Relaxed structures from a DFT study of a free-standing (011) film of 8 cation layers cut from polar orthorhombic (Pca21) ZrO2; polar axis c, with 1 × (Cl⁻ added on the positive face and H⁺ added on the negative face) per 38 Å² cell

They can include metastable forms, forms that only their symmetry keeps from distorting, and reference structures, such as a clean host or a free molecule. Many lattices were held, and may come from another functional. Learned potentials proposed many of the starting structures, and made any amorphous part.

A film (1 Cl, 1 H, 32 O and 16 Zr atoms), relaxed in r2SCAN+rVV10:
50
Lattice="5.2732 0 0 0 7.1749 0 0 0 29.5" pbc="T T F"
Cl 5.155 6.608 6.98
O 4.047 1.727 9.131
Zr 0.117 0.159 9.232
O 1.329 1.82 9.205
O 0.865 5.296 9.645
Zr 0.013 3.413 9.693
O 3.548 4.412 9.657
Zr 2.774 1.677 10.755
O 3.976 6.974 10.78
Zr 2.468 5.383 10.977
O 1.327 0.148 11.106
O 1.65 3.383 11.4
O 4.492 2.695 11.455
O 3.888 5.147 12.647
Zr 5.076 7.088 12.689
O 1.26 5.467 12.927
O 3.258 0.954 12.98
Zr 0.168 3.62 13.007
O 0.671 1.549 13.557
O 4.023 3.362 14.509
Zr 2.81 5.259 14.508
Zr 2.473 1.724 14.659
O 4.595 6.414 14.742
O 1.42 3.649 14.756
O 1.96 6.913 15.332
O 3.858 1.562 16.288
Zr 5.092 3.421 16.401
Zr 0.151 7.136 16.447
O 1.212 1.829 16.557
O 3.315 4.619 16.555
O 0.671 5.134 17.073
O 4.03 6.912 18.048
Zr 2.777 1.656 18.119
Zr 2.441 5.295 18.23
O 1.397 0.019 18.359
O 4.546 2.857 18.408
O 1.9 3.325 18.879
O 3.823 5.151 19.876
Zr 5.1 6.973 19.867
O 3.345 1.022 20.104
Zr 0.07 3.522 20.244
O 1.203 5.383 20.158
O 0.689 1.512 20.62
Zr 2.711 5.155 21.642
Zr 2.404 1.673 21.706
O 3.895 3.27 21.715
O 4.614 6.334 21.903
O 1.436 3.571 21.981
H 0.071 6.499 22.52
O 2.087 6.973 22.457

A film (1 Cl, 1 H, 32 O and 16 Zr atoms), relaxed in r2SCAN+rVV10:
50
Lattice="5.2732 0 0 0 7.1749 0 0 0 29.6" pbc="T T F"
Cl 5.19 6.616 6.992
O 4.074 1.736 9.14
Zr 0.144 0.168 9.244
O 1.355 1.83 9.214
Zr 0.038 3.423 9.701
O 3.574 4.423 9.667
O 0.891 5.304 9.654
Zr 2.798 1.686 10.762
O 4.001 6.983 10.791
Zr 2.491 5.392 10.987
O 1.353 0.156 11.116
O 1.672 3.392 11.408
O 4.513 2.705 11.464
O 3.911 5.157 12.658
Zr 5.098 7.094 12.703
O 1.283 5.476 12.936
O 3.28 0.956 12.992
Zr 0.188 3.631 13.016
O 0.692 1.56 13.562
O 4.038 3.368 14.515
Zr 2.832 5.272 14.52
Zr 2.487 1.731 14.664
O 1.437 3.66 14.766
O 4.618 6.417 14.761
O 1.975 6.919 15.349
O 3.88 1.558 16.285
Zr 5.111 3.427 16.4
Zr 0.166 7.144 16.48
O 1.234 1.838 16.559
O 3.338 4.63 16.569
O 0.687 5.136 17.09
Zr 2.798 1.651 18.107
O 4.039 6.93 18.088
Zr 2.455 5.33 18.228
O 1.42 0.026 18.363
O 4.594 2.825 18.394
O 1.927 3.344 18.883
O 3.905 5.072 19.81
Zr 5.075 6.968 19.965
O 3.364 1.106 20.097
Zr 0.173 3.501 20.188
O 1.269 5.412 20.227
O 0.761 1.5 20.642
Zr 2.886 5.12 21.603
Zr 2.482 1.73 21.723
O 3.985 3.295 21.725
O 4.41 6.474 21.869
O 1.521 3.515 21.977
H 0.929 6.847 22.608
O 1.904 6.972 22.572
